Relaxed point defects in Sr5O4 (I4/m)

Each is one defect in a periodic cell, named by the atoms that it adds and removes. Nearby atoms may have rearranged, and its site needn't be the most stable one. Unless it was free, the lattice is the bulk crystal's, which may come from another functional.

One interstitial H atom (HO4Sr5), relaxed in r2SCAN with the lattice free:
10
Lattice="0 0 5.1601 4.1051 -4.1051 -7.7401 4.1051 4.1051 7.7401" pbc="T T T"
H 4.147 -4.015 -5.216
Sr 4.147 -4.015 -2.636
O 3.324 -1.568 -2.636
Sr 3.259 -1.452 -0.056
O 5.805 -0.733 -0.056
Sr 5.69 -0.798 2.524
Sr 2.605 0.978 2.524
O 2.489 0.913 5.104
Sr 5.036 1.632 5.104
O 4.971 1.748 7.684
